Relaxed structures: R-3m NiBr2(0001) on Cmcm BaPdS2(110)

6 cells of NiBr2(0001) on 2 of BaPdS2(110), with [1-100] along [1-10]; the film is strained by +2.6% and +0.1% in the plane and −1.5% along its normal. The learned potential PET-MAD placed the film on the substrate, for up to three pairs of terminations. DFT then relaxed up to 6 Å on each side of the interface, with the rest of the substrate held and the rest of the film rigid, and the same atoms of each slab alone.

The interface (16 Ba, 36 Br, 18 Ni, 16 Pd and 32 S atoms), relaxed in r2SCAN+rVV10:
118
Lattice="0 6.3187 0 -11.2096 0 0 0 0 53.76" pbc="T T F"
S -7.006 4.353 7.454
S -1.401 4.353 7.454
Ba -7.003 1.13 7.664
Ba -1.399 1.13 7.664
S -9.805 6.271 8.485
S -4.2 6.271 8.485
Pd -11.199 4.503 9.33
Pd -8.411 4.508 9.334
Pd -5.594 4.503 9.33
Pd -2.806 4.508 9.334
S -7.004 2.796 10.203
S -1.399 2.796 10.203
S -9.807 4.587 11.282
S -4.202 4.587 11.282
Ba -9.806 1.384 11.386
Ba -4.201 1.384 11.386
Ba -7.006 4.122 13.09
Ba -1.401 4.122 13.09
S -7.006 0.945 13.181
S -1.401 0.945 13.181
S -9.808 2.681 14.283
S -4.204 2.681 14.283
Pd -8.407 0.95 15.09
Pd -5.605 0.95 15.09
Pd -2.802 0.95 15.09
Pd 0 0.95 15.09
S -7.006 5.538 15.897
S -1.401 5.538 15.897
S -9.808 0.955 16.999
S -4.204 0.955 16.999
Ba -9.808 4.097 17.09
Ba -4.204 4.097 17.09
Ba -7.006 0.487 18.811
Ba -1.401 0.487 18.811
S -7.006 3.629 18.901
S -1.401 3.629 18.901
S -9.808 5.365 20.004
S -4.204 5.365 20.004
Pd -8.407 3.634 20.81
Pd -5.605 3.634 20.81
Pd -2.802 3.634 20.81
Pd 0 3.634 20.81
S -7.006 1.904 21.617
S -1.401 1.904 21.617
S -9.808 3.639 22.72
S -4.204 3.639 22.72
Ba -9.808 0.463 22.81
Ba -4.204 0.463 22.81
Ba -1.401 3.175 24.547
Ba -7.005 3.171 24.562
S -7.002 6.292 24.591
S -1.398 6.298 24.579
S -9.801 1.776 25.723
S -4.204 1.777 25.723
Pd -8.398 0.035 26.545
Pd -5.606 0.035 26.545
Pd -2.791 0.044 26.535
Pd -0.004 0.043 26.535
S -7.003 4.621 27.422
S -1.398 4.616 27.394
S -9.813 0.154 28.379
S -4.191 0.154 28.38
Ba -9.812 3.385 28.393
Ba -4.193 3.385 28.394
Br -7.002 1.741 31.496
Br -10.749 1.764 31.516
Br -3.253 1.763 31.516
Br -8.87 4.885 31.52
Br -5.133 4.885 31.52
Br -1.397 4.905 31.499
Ni -8.864 2.798 32.95
Ni -5.138 2.797 32.95
Ni -1.397 2.818 32.949
Ni -10.746 5.945 32.932
Ni -3.257 5.944 32.932
Ni -7.002 5.958 32.938
Br -8.875 0.684 34.319
Br -5.128 0.684 34.319
Br -1.397 0.691 34.318
Br -7.001 3.849 34.336
Br -10.737 3.851 34.339
Br -3.266 3.851 34.34
Br -8.87 2.817 37.557
Br -5.133 2.817 37.557
Br -1.397 2.817 37.557
Br -10.738 5.976 37.557
Br -7.001 5.976 37.557
Br -3.265 5.976 37.557
Ni -8.87 0.711 38.955
Ni -5.133 0.711 38.955
Ni -1.397 0.711 38.955
Ni -10.738 3.87 38.955
Ni -7.001 3.87 38.955
Ni -3.265 3.87 38.955
Br -10.738 1.764 40.353
Br -7.001 1.764 40.353
Br -3.265 1.764 40.353
Br -8.87 4.923 40.353
Br -5.133 4.923 40.353
Br -1.397 4.923 40.353
Br -8.87 0.711 43.538
Br -5.133 0.711 43.538
Br -1.397 0.711 43.538
Br -10.738 3.87 43.538
Br -7.001 3.87 43.538
Br -3.265 3.87 43.538
Ni -10.738 1.764 44.935
Ni -7.001 1.764 44.935
Ni -3.265 1.764 44.935
Ni -8.87 4.923 44.935
Ni -5.133 4.923 44.935
Ni -1.397 4.923 44.935
Br -8.87 2.817 46.333
Br -5.133 2.817 46.333
Br -1.397 2.817 46.333
Br -10.738 5.976 46.333
Br -7.001 5.976 46.333
Br -3.265 5.976 46.333

The strained slab of R-3m NiBr2(0001) alone (36 Br and 18 Ni atoms), relaxed in r2SCAN+rVV10:
54
Lattice="0 6.3187 0 -11.2096 0 0 0 0 28" pbc="T T F"
Br -10.738 1.742 6.622
Br -7.001 1.742 6.622
Br -3.265 1.742 6.622
Br -8.87 4.901 6.622
Br -5.133 4.901 6.622
Br -1.396 4.901 6.622
Ni -8.87 2.795 8.02
Ni -5.133 2.795 8.02
Ni -1.396 2.795 8.02
Ni -10.738 5.954 8.02
Ni -7.001 5.954 8.02
Ni -3.265 5.954 8.02
Br -8.87 0.688 9.417
Br -5.133 0.688 9.417
Br -1.396 0.688 9.417
Br -10.738 3.848 9.417
Br -7.001 3.848 9.417
Br -3.265 3.848 9.417
Br -8.87 2.795 12.602
Br -5.133 2.795 12.602
Br -1.396 2.795 12.602
Br -10.738 5.954 12.602
Br -7.001 5.954 12.602
Br -3.265 5.954 12.602
Ni -8.87 0.688 14
Ni -5.133 0.688 14
Ni -1.396 0.688 14
Ni -10.738 3.848 14
Ni -7.001 3.848 14
Ni -3.265 3.848 14
Br -10.738 1.742 15.398
Br -7.001 1.742 15.398
Br -3.265 1.742 15.398
Br -8.87 4.901 15.398
Br -5.133 4.901 15.398
Br -1.396 4.901 15.398
Br -8.87 0.688 18.583
Br -5.133 0.688 18.583
Br -1.396 0.688 18.583
Br -10.738 3.848 18.583
Br -7.001 3.848 18.583
Br -3.265 3.848 18.583
Ni -10.738 1.742 19.98
Ni -7.001 1.742 19.98
Ni -3.265 1.742 19.98
Ni -8.87 4.901 19.98
Ni -5.133 4.901 19.98
Ni -1.396 4.901 19.98
Br -8.87 2.795 21.378
Br -5.133 2.795 21.378
Br -1.396 2.795 21.378
Br -10.738 5.954 21.378
Br -7.001 5.954 21.378
Br -3.265 5.954 21.378
